Sc3TiO6 (P-62m)

This crystal was built from Y3TiO6 (P-62m; itself a randomly generated crystal) by replacing Y by Sc.

r2SCAN: meta-GGA DFT (VASP), gave the structure
SevenNet-l3i5: machine-learned potential, relaxed for itself

Computing times, on virtual CPUs of a shared Intel Xeon server
Method | k-points | One run
r2SCAN (VASP) | 6×6×8 | not given
r2SCAN (GPAW) | 6×6×8 | 8.5 min on 8 CPUs
HSEsol (VASP) | 3×3×5 | not given
SevenNet-l3i5 | n/a | 1 s on 1 CPU
One run is the wall time to compute the 10-atom cell from scratch, at fixed geometry with those k-points, plus any analysis of its bands, orbitals and charges, which differs between methods.

r2SCAN tends to overstate a metal's moments. The density of states is a broadened average over interpolated bands, and can be 20% or more from the value at the Fermi level itself. The spins were started parallel, and another order may lie lower.

Property | Method and value
Formation energy (eV/atom) | r2SCAN gives −3.432, SevenNet-l3i5 gives −3.226
Spin moment per atom (μB) | r2SCAN gives 0.08
Volume per atom (Å³) | r2SCAN gives 14.16, SevenNet-l3i5 gives 14.33
Bulk modulus (GPa) | SevenNet-l3i5 gives 110
Density of states at E_F (states/eV per atom) | r2SCAN gives 0.43

It has no band gap in r2SCAN, and the states at the Fermi level are mainly Ti d and Sc d.

At 0 K, SevenNet-l3i5 finds no imaginary vibration in a supercell of 80 atoms.

The crystal is hexagonal (P-62m). Its primitive cell in POSCAR format:
Sc3TiO6
1.0
3.1714 -5.493 0
3.1714 5.493 0
0 0 4.0656
O Ti Sc
6 1 3
Direct
0.6667 0.3333 0.5
0.7039 0 0
0 0.7039 0
0.2961 0.2961 0
0 0 0.5
0.3333 0.6667 0.5
0 0 0
0.6379 0 0.5
0 0.6379 0.5
0.3621 0.3621 0.5